Relaxed structures from a DFT study of these cases:
- dimethylbis(methylcyclopentadienyl)hafnium adsorbed on a full inhibitor layer of acetic acid (bound by AcOH + NH2* → C2H3O2* + NH3; 4.3 per nm²) on amorphous Si3N4 with 4.3 NH2 and 4.3 NH per nm²
- the reaction [C2H3O2]* + Hf(MeCp)2Me2 → Me* + [C2H3O2]Hf(MeCp)2Me (Hf(MeCp)2Me2 = dimethylbis(methylcyclopentadienyl)hafnium) at a full inhibitor layer of acetic acid (bound by AcOH + NH2* → C2H3O2* + NH3; 4.3 per nm²) on amorphous Si3N4 with 4.3 NH2 and 4.3 NH per nm²
- the reaction N-H* + Hf(MeCp)2Me2 → N-Hf(MeCp)2Me* + CH4 (Hf(MeCp)2Me2 = dimethylbis(methylcyclopentadienyl)hafnium) at a full inhibitor layer of acetic acid (bound by AcOH + NH2* → C2H3O2* + NH3; 4.3 per nm²) on amorphous Si3N4 with 4.3 NH2 and 4.3 NH per nm²
- dimethylbis(methylcyclopentadienyl)hafnium adsorbed on a full inhibitor layer of acetic acid (bound by AcOH + NH2* → C2H3O2* + NH3; 4.3 per nm²), less one molecule per cell, on amorphous Si3N4 with 4.3 NH2 and 4.3 NH per nm²
- the reaction [C2H3O2]* + Hf(MeCp)2Me2 → Me* + [C2H3O2]Hf(MeCp)2Me (Hf(MeCp)2Me2 = dimethylbis(methylcyclopentadienyl)hafnium) at a full inhibitor layer of acetic acid (bound by AcOH + NH2* → C2H3O2* + NH3; 4.3 per nm²), less one molecule per cell, on amorphous Si3N4 with 4.3 NH2 and 4.3 NH per nm²
- the reaction N-H* + Hf(MeCp)2Me2 → N-Hf(MeCp)2Me* + CH4 (Hf(MeCp)2Me2 = dimethylbis(methylcyclopentadienyl)hafnium) at a full inhibitor layer of acetic acid (bound by AcOH + NH2* → C2H3O2* + NH3; 4.3 per nm²), less one molecule per cell, on amorphous Si3N4 with 4.3 NH2 and 4.3 NH per nm²

They can include metastable forms and reference structures, such as a clean host or a free molecule. Learned potentials proposed many of the starting structures, and made any amorphous part.

A slab (C22H52HfN42O8Si31), relaxed in r2SCAN+rVV10 with the first 39 atoms held:
156
Lattice="10.7284 0 0 0.5929 10.8538 0 0 0 30" pbc="T T F"
H 2.188 4.547 6
H 5.754 2.33 6.18
H 10.494 4.261 6.169
H 3.997 7.335 6.398
H 6.981 8.052 6.417
H 3.483 2.948 6.589
H 6.258 10.457 6.727
H 5.228 4.859 6.786
Si 1.007 4.577 6.898
H 1.956 8.568 7.009
H 10.335 1.802 7.178
N 3.734 6.919 7.282
Si 5.192 1.868 7.478
N 3.711 2.662 7.536
N 8.811 6.255 7.483
H 2.967 10.382 7.474
N 5.474 0.144 7.553
H 8.732 0.884 7.606
H 11.187 8.916 7.608
N 0.959 6.191 7.706
Si 7.428 7.49 7.714
N 8.138 0.096 7.828
Si 4.791 5.75 7.882
Si 2.231 7.385 7.867
N 10.335 8.554 8.019
N 1.193 3.546 8.275
Si 10.277 6.88 8.401
N 3.258 10.443 8.433
Si 10.619 2.415 8.501
N 6.178 6.616 8.522
Si 6.697 0.455 8.707
N 6.376 2.136 8.839
Si 2.889 3.427 8.774
Si 9.291 9.658 8.783
Si 8.696 4.95 8.914
N 7.897 8.588 8.904
N 9.094 3.269 8.985
N 3.942 4.813 9.137
N 2.371 7.853 9.543
Si 2.256 0.795 9.615
N 0.535 1.137 9.562
Si 3.48 9.262 9.637
Si 7.495 3.032 9.834
N 9.803 5.957 9.785
N 7.271 4.74 9.884
N 3.074 2.265 9.996
N 4.977 8.644 10.031
Si 6.638 8.918 10.036
Si 6.422 6.198 10.213
N 7.105 10.53 10.346
N 9.642 10.507 10.32
Si 3.934 5.092 10.827
N 3.405 10.561 10.812
Si 10.517 0.265 10.9
Si 1.961 7.071 11.105
N 7.046 7.586 11.078
N 5.01 6.291 11.235
N 2.306 5.343 11.277
Si 10.032 5.747 11.45
N 7.768 2.459 11.453
Si 8.424 10.317 11.52
Si 3.665 2.455 11.611
N 4.66 3.795 11.629
Si 4.7 7.94 11.64
N 0.951 9.683 11.625
N 11.103 7.058 11.74
N 10.531 4.11 11.815
N 3.029 7.993 12.15
N 4.74 1.259 12.183
N 10.478 1.363 12.268
Si 9.416 2.782 12.312
Si 1.448 4.236 12.321
Si 4.368 10.708 12.259
Si 10.629 8.563 12.436
N 8.945 8.844 12.389
Si 6.446 1.725 12.478
N 8.714 5.998 12.503
Si 7.928 7.476 12.506
N 2.226 2.701 12.573
H 4.908 4.104 12.566
N 5.266 9.284 12.609
Si 2.129 9.358 12.849
N 7.385 0.378 12.891
Si 1.269 1.392 13.194
H 8.608 5.307 13.247
N 2.927 10.836 13.321
H 5.567 9.159 13.565
O 6.275 2.782 13.782
O 6.898 7.489 13.837
H 7.883 10.731 13.764
N 9.011 3.305 13.892
O 1.339 4.946 13.862
N 0.855 8.787 13.88
O 3.548 5.102 14.21
H 9.823 3.571 14.442
H 8.433 2.709 14.467
C 2.406 5.286 14.591
H 0.946 8.087 14.602
O 0.731 1.81 14.701
C 5.826 2.31 14.965
O 5.533 1.146 15.128
C 7.185 7.077 15.092
H 9.527 0.156 15.292
O 8.303 6.795 15.449
H 3.332 1.685 15.498
H 5.186 6.45 15.462
H 4.952 4.091 15.672
C 1.314 2.266 15.837
C 2.067 5.911 15.906
H 2.482 6.921 15.941
C 5.958 7.053 15.946
C 5.725 3.387 15.993
H 6.667 3.937 16.043
H 5.565 8.07 16.034
H 8.215 9.277 16.037
C 8.804 0.313 16.079
H 0.997 5.936 16.084
H 1.36 9.833 16.146
H 2.383 0.486 16.313
C 2.558 1.56 16.256
O 0.796 3.171 16.44
H 10.208 7.942 16.485
C 8.387 10.25 16.475
H 2.544 5.338 16.703
C 8.694 1.454 16.906
H 9.349 2.313 16.896
H 6.192 6.668 16.935
H 5.483 2.96 16.961
C 1.112 9.354 17.082
H 2.902 1.946 17.212
C 10.846 8.355 17.252
H 5.53 10.557 17.484
C 7.631 10.83 17.522
C 7.621 1.233 17.804
C 6.38 10.283 18.119
H 6.407 9.195 18.195
C 1.689 9.608 18.35
Hf 10.014 10.394 18.363
H 7.308 1.903 18.591
C 10.822 8.005 18.621
H 2.461 10.331 18.567
H 0.443 1.798 18.734
H 10.161 7.283 19.079
H 6.201 10.684 19.117
C 1.065 8.773 19.306
C 10.478 1.24 19.372
H 9.741 1.966 19.734
H 8.141 8.913 19.971
C 8.803 9.768 20.139
H 0.32 0.891 20.24
H 8.173 10.599 20.476
C 1.403 8.68 20.757
H 2.314 8.091 20.9
H 9.46 9.5 20.972
H 1.576 9.664 21.196
H 0.605 8.194 21.317

A slab (C8H32N42O8Si31), relaxed in r2SCAN+rVV10 with the first 39 atoms held:
121
Lattice="10.7284 0 0 0.5929 10.8538 0 0 0 25" pbc="T T F"
H 2.188 4.547 6
H 5.754 2.33 6.18
H 10.494 4.261 6.169
H 3.997 7.335 6.398
H 6.981 8.052 6.418
H 3.483 2.948 6.589
H 6.258 10.457 6.727
H 5.228 4.859 6.786
Si 1.007 4.577 6.898
H 1.956 8.568 7.009
H 10.335 1.802 7.179
N 3.734 6.919 7.282
Si 5.192 1.868 7.478
N 3.711 2.662 7.536
N 8.811 6.255 7.483
H 2.967 10.382 7.474
N 5.474 0.144 7.553
H 8.732 0.884 7.606
H 11.187 8.916 7.608
N 0.959 6.191 7.706
Si 7.428 7.49 7.714
N 8.138 0.096 7.828
Si 4.791 5.75 7.882
Si 2.231 7.385 7.867
N 10.335 8.554 8.019
N 1.193 3.546 8.275
Si 10.277 6.88 8.401
N 3.258 10.443 8.433
Si 10.619 2.415 8.501
N 6.178 6.616 8.522
Si 6.697 0.455 8.707
N 6.376 2.136 8.839
Si 2.889 3.427 8.774
Si 9.291 9.658 8.783
Si 8.696 4.95 8.914
N 7.897 8.588 8.904
N 9.094 3.269 8.985
N 3.942 4.813 9.137
N 2.371 7.853 9.543
Si 2.259 0.796 9.614
N 0.539 1.136 9.557
Si 3.481 9.262 9.636
Si 7.497 3.032 9.831
N 9.801 5.959 9.785
N 7.27 4.739 9.883
N 3.078 2.266 9.998
N 4.977 8.642 10.028
Si 6.638 8.919 10.037
Si 6.422 6.198 10.213
N 7.103 10.531 10.346
N 9.643 10.511 10.316
Si 3.931 5.093 10.828
N 3.41 10.563 10.81
Si 10.523 0.259 10.894
Si 1.959 7.076 11.109
N 7.043 7.587 11.081
N 5.01 6.29 11.235
N 2.304 5.345 11.286
N 7.771 2.455 11.446
Si 10.028 5.75 11.45
Si 8.427 10.325 11.517
Si 3.661 2.455 11.617
N 4.654 3.797 11.635
Si 4.699 7.94 11.638
N 0.956 9.677 11.618
N 11.101 7.058 11.748
N 10.524 4.111 11.809
N 3.031 7.996 12.149
N 4.738 1.262 12.206
N 10.481 1.359 12.256
Si 9.42 2.776 12.302
Si 1.44 4.234 12.32
Si 4.368 10.706 12.259
Si 10.63 8.568 12.442
N 8.947 8.85 12.381
Si 6.447 1.735 12.48
N 8.704 5.999 12.497
Si 7.928 7.484 12.508
N 2.219 2.701 12.57
H 4.918 4.104 12.568
N 5.268 9.283 12.606
N 7.392 0.389 12.894
Si 2.13 9.36 12.852
Si 1.263 1.386 13.193
H 8.615 5.334 13.264
N 2.93 10.837 13.317
H 5.573 9.149 13.56
H 7.858 10.718 13.748
O 6.274 2.817 13.76
N 9.025 3.272 13.896
O 1.301 4.918 13.871
O 6.926 7.523 13.857
N 0.857 8.804 13.88
O 3.49 5.185 14.299
H 9.834 3.589 14.419
H 8.543 2.603 14.48
C 2.328 5.313 14.633
H 0.929 8.153 14.647
O 0.721 1.785 14.705
C 6.036 2.397 15.019
H 3.306 2.456 15.075
C 7.238 7.099 15.108
O 5.883 1.229 15.298
O 8.337 6.717 15.416
H 5.196 6.686 15.55
H 5.209 4.222 15.698
H 2.983 0.923 15.847
C 1.328 2.273 15.813
C 2.793 1.994 15.923
H 6.951 4.091 15.906
C 1.885 5.875 15.948
H 0.886 6.305 15.884
C 6.012 3.537 15.983
C 6.049 7.187 16.014
H 5.782 8.239 16.147
H 2.614 6.596 16.315
O 0.677 2.884 16.619
H 1.818 5.047 16.66
H 3.183 2.389 16.857
H 5.866 3.172 16.996
H 6.28 6.748 16.981

A slab (C8H32N42O8Si31), relaxed in r2SCAN+rVV10 with the first 39 atoms held:
121
Lattice="10.7284 0 0 0.5929 10.8538 0 0 0 25" pbc="T T F"
H 2.188 4.547 6
H 5.754 2.33 6.18
H 10.494 4.261 6.169
H 3.997 7.335 6.398
H 6.981 8.052 6.418
H 3.483 2.948 6.589
H 6.258 10.457 6.727
H 5.228 4.859 6.786
Si 1.007 4.577 6.898
H 1.956 8.568 7.009
H 10.335 1.802 7.179
N 3.734 6.919 7.282
Si 5.192 1.868 7.478
N 3.711 2.662 7.536
N 8.811 6.255 7.483
H 2.967 10.382 7.474
N 5.474 0.144 7.553
H 8.732 0.884 7.606
H 11.187 8.916 7.608
N 0.959 6.191 7.706
Si 7.428 7.49 7.714
N 8.138 0.096 7.828
Si 4.791 5.75 7.882
Si 2.231 7.385 7.867
N 10.335 8.554 8.019
N 1.193 3.546 8.275
Si 10.277 6.88 8.401
N 3.258 10.443 8.433
Si 10.619 2.415 8.501
N 6.178 6.616 8.522
Si 6.697 0.455 8.707
N 6.376 2.136 8.839
Si 2.889 3.427 8.774
Si 9.291 9.658 8.783
Si 8.696 4.95 8.914
N 7.897 8.588 8.904
N 9.094 3.269 8.985
N 3.942 4.813 9.137
N 2.371 7.853 9.543
Si 2.259 0.795 9.616
N 0.539 1.14 9.563
Si 3.483 9.261 9.635
Si 7.492 3.034 9.838
N 9.797 5.961 9.786
N 7.27 4.742 9.881
N 3.08 2.264 9.996
N 4.978 8.635 10.025
Si 6.637 8.918 10.035
Si 6.421 6.197 10.212
N 7.104 10.53 10.341
N 9.643 10.517 10.314
Si 3.936 5.089 10.829
N 3.415 10.56 10.811
Si 10.518 0.27 10.9
Si 1.966 7.07 11.105
N 7.051 7.582 11.078
N 5.013 6.289 11.242
N 2.308 5.341 11.281
Si 10.041 5.739 11.444
N 7.755 2.483 11.467
Si 8.423 10.318 11.511
Si 3.667 2.452 11.613
N 4.66 3.795 11.635
Si 4.697 7.94 11.638
N 0.959 9.686 11.617
N 11.109 7.053 11.74
N 10.526 4.102 11.805
N 3.03 7.994 12.149
N 4.74 1.26 12.199
N 10.48 1.365 12.27
Si 9.399 2.763 12.332
Si 1.44 4.229 12.314
Si 4.372 10.706 12.262
Si 10.639 8.566 12.425
N 8.959 8.848 12.367
Si 6.448 1.729 12.505
N 8.717 5.997 12.501
Si 7.944 7.487 12.495
N 2.225 2.7 12.567
H 4.903 4.099 12.575
N 5.262 9.278 12.606
Si 2.131 9.363 12.85
N 7.354 0.352 12.874
Si 1.269 1.392 13.192
N 2.927 10.839 13.319
H 8.785 5.517 13.393
H 5.667 9.179 13.526
O 6.223 2.775 13.814
H 7.983 10.774 13.783
N 8.946 3.041 13.94
O 1.327 4.932 13.863
O 6.996 7.566 13.885
N 0.858 8.788 13.873
H 8.172 3.643 14.163
O 3.528 5.112 14.268
C 2.373 5.276 14.614
H 0.944 8.099 14.605
O 0.722 1.821 14.696
H 9.643 3.022 14.672
C 5.98 2.269 15.045
C 6.994 6.795 14.994
H 3.311 2.475 15.133
O 5.819 1.087 15.241
O 7.823 5.945 15.217
H 4.925 6.776 15.375
H 2.947 0.925 15.85
C 1.318 2.312 15.81
H 5.216 4.099 15.797
C 1.987 5.879 15.932
C 5.834 7.116 15.88
C 2.77 1.996 15.953
H 2.401 6.889 15.993
H 5.756 8.193 16.032
C 5.941 3.336 16.089
H 6.913 3.829 16.143
H 0.91 5.896 16.073
O 0.666 2.957 16.587
H 2.442 5.295 16.733
H 5.935 6.602 16.832
H 3.141 2.36 16.907
H 5.687 2.903 17.052

A slab (C22H52HfN42O8Si31), relaxed in r2SCAN+rVV10 with the first 39 atoms held:
156
Lattice="10.7284 0 0 0.5929 10.8538 0 0 0 30" pbc="T T F"
H 2.188 4.547 6
H 5.754 2.33 6.18
H 10.494 4.261 6.169
H 3.997 7.335 6.398
H 6.981 8.052 6.417
H 3.483 2.948 6.589
H 6.258 10.457 6.727
H 5.228 4.859 6.786
Si 1.007 4.577 6.898
H 1.956 8.568 7.009
H 10.335 1.802 7.178
N 3.734 6.919 7.282
Si 5.192 1.868 7.478
N 3.711 2.662 7.536
N 8.811 6.255 7.483
H 2.967 10.382 7.474
N 5.474 0.144 7.553
H 8.732 0.884 7.606
H 11.187 8.916 7.608
N 0.959 6.191 7.706
Si 7.428 7.49 7.714
N 8.138 0.096 7.828
Si 4.791 5.75 7.882
Si 2.231 7.385 7.867
N 10.335 8.554 8.019
N 1.193 3.546 8.275
Si 10.277 6.88 8.401
N 3.258 10.443 8.433
Si 10.619 2.415 8.501
N 6.178 6.616 8.522
Si 6.697 0.455 8.707
N 6.376 2.136 8.839
Si 2.889 3.427 8.774
Si 9.291 9.658 8.783
Si 8.696 4.95 8.914
N 7.897 8.588 8.904
N 9.094 3.269 8.985
N 3.942 4.813 9.137
N 2.371 7.853 9.543
Si 2.247 0.793 9.61
N 0.531 1.14 9.577
Si 3.465 9.267 9.644
Si 7.487 3.037 9.842
N 9.814 5.951 9.796
N 7.272 4.746 9.887
N 3.094 2.245 9.962
N 4.959 8.649 10.041
Si 6.622 8.915 10.028
Si 6.418 6.204 10.21
N 7.11 10.523 10.332
N 9.659 10.492 10.314
Si 3.947 5.092 10.826
N 3.372 10.566 10.822
Si 10.525 0.248 10.922
Si 1.955 7.083 11.119
N 7.049 7.587 11.067
N 2.308 5.35 11.241
N 5.008 6.303 11.233
N 7.751 2.478 11.476
Si 10.046 5.751 11.471
Si 8.436 10.279 11.489
Si 3.704 2.435 11.554
N 4.714 3.767 11.562
Si 4.661 7.946 11.654
N 0.934 9.676 11.691
N 11.11 7.055 11.789
N 10.571 4.13 11.886
N 4.736 1.23 12.162
N 2.997 8.007 12.188
N 10.474 1.375 12.279
Si 9.414 2.795 12.337
Si 1.51 4.239 12.312
Si 4.327 10.697 12.274
N 8.946 8.822 12.385
Si 6.437 1.674 12.466
N 2.261 2.682 12.493
H 4.974 4.071 12.499
N 8.708 5.995 12.512
Si 7.917 7.469 12.495
Si 10.624 8.551 12.515
N 5.236 9.283 12.616
N 7.395 0.338 12.846
Si 2.062 9.345 12.974
Si 1.287 1.42 13.158
H 8.521 5.248 13.186
N 2.895 10.84 13.357
H 5.671 9.215 13.522
O 3.915 5.271 13.709
H 7.847 10.651 13.681
O 6.263 2.56 13.907
N 8.944 3.322 13.88
O 1.718 4.844 13.903
O 7.008 7.663 13.893
N 0.783 8.754 14.025
H 8.028 3.148 14.256
C 2.928 5.156 14.401
H 9.473 0.452 14.489
O 0.777 1.989 14.634
H 9.647 3.42 14.6
C 6.463 6.832 14.809
H 3.406 2.539 14.945
O 6.695 5.653 14.859
H 8.963 6.426 14.923
O 5.496 0.774 15.05
C 5.96 1.893 15.048
H 4.601 7.744 15.208
H 0.748 5.873 15.281
H 7.853 9.955 15.312
C 9.247 0.148 15.498
C 1.427 2.498 15.701
C 5.552 7.589 15.728
H 2.999 1.058 15.759
C 2.87 2.139 15.81
C 9.509 6.635 15.824
C 3.009 5.367 15.88
C 8.685 10.28 15.917
C 10.86 6.315 16.032
H 5.956 8.575 15.96
Hf 10.724 8.797 16.008
H 6.198 3.735 16.123
H 2.855 6.43 16.071
H 4.02 5.111 16.188
C 6.33 2.664 16.27
H 2.461 10.036 16.341
H 7.398 2.488 16.445
H 2.265 4.811 16.439
O 0.815 3.16 16.5
C 10.032 0.353 16.648
H 5.366 7.025 16.637
H 0.254 0.841 16.717
H 3.289 2.534 16.732
H 2.721 8.343 16.75
C 2.036 9.185 16.886
C 9 7.188 17.018
H 5.785 2.288 17.133
H 7.978 7.489 17.172
C 0.47 6.708 17.342
C 8.695 10.18 17.331
H 9.384 4.016 17.542
H 6.605 10.206 17.722
H 1.428 6.604 17.826
C 9.934 10.677 17.764
H 2.047 9.441 17.95
C 10.045 7.246 17.968
C 7.521 9.842 18.194
H 7.887 4.497 18.381
H 7.379 8.78 18.397
C 8.818 3.938 18.468
H 8.602 2.891 18.676
H 10.274 10.721 18.789
H 7.616 10.339 19.161
H 9.413 4.351 19.281
C 9.984 7.665 19.4
H 9.2 8.396 19.591
H 10.934 8.096 19.722
H 9.786 6.799 20.038

A slab (C21H48HfN42O8Si31), relaxed in r2SCAN+rVV10 with the first 39 atoms held:
151
Lattice="10.7284 0 0 0.5929 10.8538 0 0 0 30" pbc="T T F"
H 2.188 4.547 6
H 5.754 2.33 6.18
H 10.494 4.261 6.169
H 3.997 7.335 6.398
H 6.981 8.052 6.417
H 3.483 2.948 6.589
H 6.258 10.457 6.727
H 5.228 4.859 6.786
Si 1.007 4.577 6.898
H 1.956 8.568 7.009
H 10.335 1.802 7.178
N 3.734 6.919 7.282
Si 5.192 1.868 7.478
N 3.711 2.662 7.536
N 8.811 6.255 7.483
H 2.967 10.382 7.474
N 5.474 0.144 7.553
H 8.732 0.884 7.606
H 11.187 8.916 7.608
N 0.959 6.191 7.706
Si 7.428 7.49 7.714
N 8.138 0.096 7.828
Si 4.791 5.75 7.882
Si 2.231 7.385 7.867
N 10.335 8.554 8.019
N 1.193 3.546 8.275
Si 10.277 6.88 8.401
N 3.258 10.443 8.433
Si 10.619 2.415 8.501
N 6.178 6.616 8.522
Si 6.697 0.455 8.707
N 6.376 2.136 8.839
Si 2.889 3.427 8.774
Si 9.291 9.658 8.783
Si 8.696 4.95 8.914
N 7.897 8.588 8.904
N 9.094 3.269 8.985
N 3.942 4.813 9.137
N 2.371 7.853 9.543
Si 2.247 0.793 9.61
N 0.53 1.139 9.576
Si 3.465 9.267 9.644
Si 7.486 3.037 9.842
N 9.814 5.951 9.795
N 7.272 4.746 9.886
N 3.095 2.245 9.962
N 4.96 8.649 10.041
Si 6.622 8.916 10.028
Si 6.418 6.204 10.21
N 7.111 10.523 10.333
N 9.659 10.492 10.314
Si 3.947 5.091 10.826
N 3.372 10.566 10.823
Si 10.525 0.248 10.922
Si 1.956 7.083 11.118
N 7.049 7.588 11.067
N 2.308 5.349 11.24
N 5.008 6.303 11.233
N 7.751 2.478 11.476
Si 10.046 5.751 11.47
Si 8.436 10.279 11.49
Si 3.704 2.435 11.555
N 4.715 3.766 11.562
Si 4.662 7.945 11.654
N 0.934 9.676 11.692
N 11.11 7.055 11.787
N 10.57 4.13 11.883
N 4.735 1.231 12.164
N 2.998 8.006 12.187
N 10.474 1.375 12.279
Si 9.414 2.795 12.336
Si 1.509 4.239 12.309
Si 4.326 10.697 12.275
N 8.947 8.822 12.385
Si 6.438 1.675 12.468
N 2.261 2.681 12.493
H 4.975 4.071 12.498
N 8.708 5.995 12.511
Si 7.918 7.47 12.495
Si 10.625 8.55 12.515
N 5.236 9.283 12.616
N 7.394 0.337 12.846
Si 2.062 9.344 12.974
Si 1.287 1.421 13.16
H 8.52 5.247 13.183
N 2.894 10.839 13.358
H 5.67 9.216 13.522
O 3.913 5.27 13.708
H 7.854 10.654 13.686
O 6.265 2.562 13.908
N 8.944 3.323 13.879
O 1.715 4.845 13.9
O 7.009 7.666 13.893
N 0.785 8.748 14.025
H 8.027 3.153 14.252
C 2.925 5.157 14.399
H 9.475 0.438 14.48
O 0.773 1.991 14.633
H 9.645 3.422 14.601
O 6.686 5.651 14.843
C 6.46 6.832 14.804
H 8.957 6.42 14.918
H 3.399 2.57 14.963
O 5.5 0.784 15.061
C 5.964 1.903 15.053
H 4.605 7.752 15.216
H 0.739 5.854 15.281
H 7.852 9.95 15.311
C 9.252 0.134 15.489
C 1.413 2.503 15.705
C 5.557 7.587 15.731
H 2.998 1.076 15.759
C 2.86 2.156 15.82
C 9.502 6.624 15.822
C 3.003 5.371 15.877
C 8.689 10.271 15.912
C 10.852 6.299 16.032
H 5.967 8.568 15.972
Hf 10.723 8.778 16.007
H 6.186 3.75 16.118
H 2.846 6.434 16.066
H 4.014 5.118 16.188
C 6.33 2.682 16.272
H 2.47 9.993 16.329
H 7.4 2.516 16.448
H 2.259 4.814 16.436
O 0.791 3.159 16.502
C 10.044 0.335 16.635
H 5.369 7.015 16.636
H 0.27 0.814 16.698
H 3.269 2.544 16.748
H 2.714 8.309 16.787
C 2.034 9.159 16.893
C 8.992 7.174 17.017
H 5.786 2.304 17.134
H 7.973 7.483 17.169
C 0.46 6.687 17.343
C 8.704 10.171 17.326
H 1.416 6.575 17.83
H 6.628 10.285 17.768
C 9.947 10.662 17.754
H 2.04 9.446 17.949
C 10.036 7.227 17.968
C 7.531 9.843 18.196
H 7.332 8.779 18.334
H 10.292 10.704 18.778
H 7.672 10.271 19.189
C 9.972 7.649 19.4
H 9.214 8.408 19.58
H 10.934 8.044 19.732
H 9.735 6.791 20.038

A slab (C8H32N42O8Si31), relaxed in r2SCAN+rVV10 with the first 39 atoms held:
121
Lattice="10.7284 0 0 0.5929 10.8538 0 0 0 25" pbc="T T F"
H 2.188 4.547 6
H 5.754 2.33 6.18
H 10.494 4.261 6.169
H 3.997 7.335 6.398
H 6.981 8.052 6.418
H 3.483 2.948 6.589
H 6.258 10.457 6.727
H 5.228 4.859 6.786
Si 1.007 4.577 6.898
H 1.956 8.568 7.009
H 10.335 1.802 7.179
N 3.734 6.919 7.282
Si 5.192 1.868 7.478
N 3.711 2.662 7.536
N 8.811 6.255 7.483
H 2.967 10.382 7.474
N 5.474 0.144 7.553
H 8.732 0.884 7.606
H 11.187 8.916 7.608
N 0.959 6.191 7.706
Si 7.428 7.49 7.714
N 8.138 0.096 7.828
Si 4.791 5.75 7.882
Si 2.231 7.385 7.867
N 10.335 8.554 8.019
N 1.193 3.546 8.275
Si 10.277 6.88 8.401
N 3.258 10.443 8.433
Si 10.619 2.415 8.501
N 6.178 6.616 8.522
Si 6.697 0.455 8.707
N 6.376 2.136 8.839
Si 2.889 3.427 8.774
Si 9.291 9.658 8.783
Si 8.696 4.95 8.914
N 7.897 8.588 8.904
N 9.094 3.269 8.985
N 3.942 4.813 9.137
N 2.371 7.853 9.543
Si 2.26 0.797 9.616
N 0.54 1.146 9.574
Si 3.477 9.263 9.639
Si 7.493 3.032 9.835
N 9.802 5.959 9.779
N 7.271 4.74 9.886
N 3.088 2.263 9.99
N 4.976 8.648 10.031
Si 6.635 8.919 10.033
Si 6.42 6.199 10.214
N 7.107 10.53 10.341
N 9.649 10.523 10.313
Si 3.933 5.087 10.829
N 3.405 10.563 10.814
Si 10.523 0.271 10.912
Si 1.965 7.069 11.107
N 7.032 7.592 11.085
N 5.007 6.289 11.233
N 2.306 5.339 11.283
Si 10.034 5.747 11.44
N 7.759 2.459 11.462
Si 8.432 10.318 11.505
Si 3.663 2.45 11.61
N 4.657 3.794 11.644
Si 4.703 7.941 11.638
N 0.949 9.687 11.637
N 11.106 7.054 11.736
N 10.524 4.103 11.782
N 3.033 7.995 12.144
N 4.738 1.253 12.185
N 10.469 1.367 12.289
Si 9.414 2.792 12.296
Si 1.438 4.225 12.311
Si 4.359 10.704 12.268
Si 10.634 8.556 12.441
N 8.955 8.846 12.362
Si 6.44 1.712 12.485
N 2.218 2.693 12.549
N 8.71 6.002 12.481
Si 7.935 7.487 12.5
H 4.892 4.105 12.584
N 5.265 9.28 12.62
N 7.395 0.37 12.889
Si 2.131 9.352 12.857
Si 1.274 1.4 13.218
H 8.579 5.294 13.203
N 2.92 10.834 13.327
H 5.502 9.137 13.593
H 7.782 10.662 13.703
O 6.253 2.714 13.837
N 9.007 3.348 13.862
O 1.26 4.886 13.859
O 6.959 7.503 13.875
N 0.868 8.758 13.88
O 3.443 5.08 14.341
H 8.299 2.919 14.432
H 9.759 3.726 14.424
H 9.446 0.424 14.606
H 0.952 8.044 14.589
C 2.281 5.13 14.692
O 0.92 1.909 14.75
C 5.801 2.181 15.001
O 5.608 0.996 15.141
C 7.489 7.367 15.115
O 8.678 7.312 15.308
C 9.869 0.515 15.609
C 10.703 1.748 15.708
H 4.897 3.967 15.691
H 11.093 10.488 15.747
H 5.635 6.63 15.868
C 5.611 3.224 16.052
C 1.811 5.428 16.078
H 0.968 6.122 16.061
H 6.557 3.743 16.225
C 6.425 7.322 16.166
H 5.972 8.313 16.251
H 9.085 0.539 16.362
H 1.423 4.497 16.505
O 10.605 2.581 16.573
H 2.624 5.813 16.687
H 5.262 2.765 16.973
H 6.855 7.041 17.123
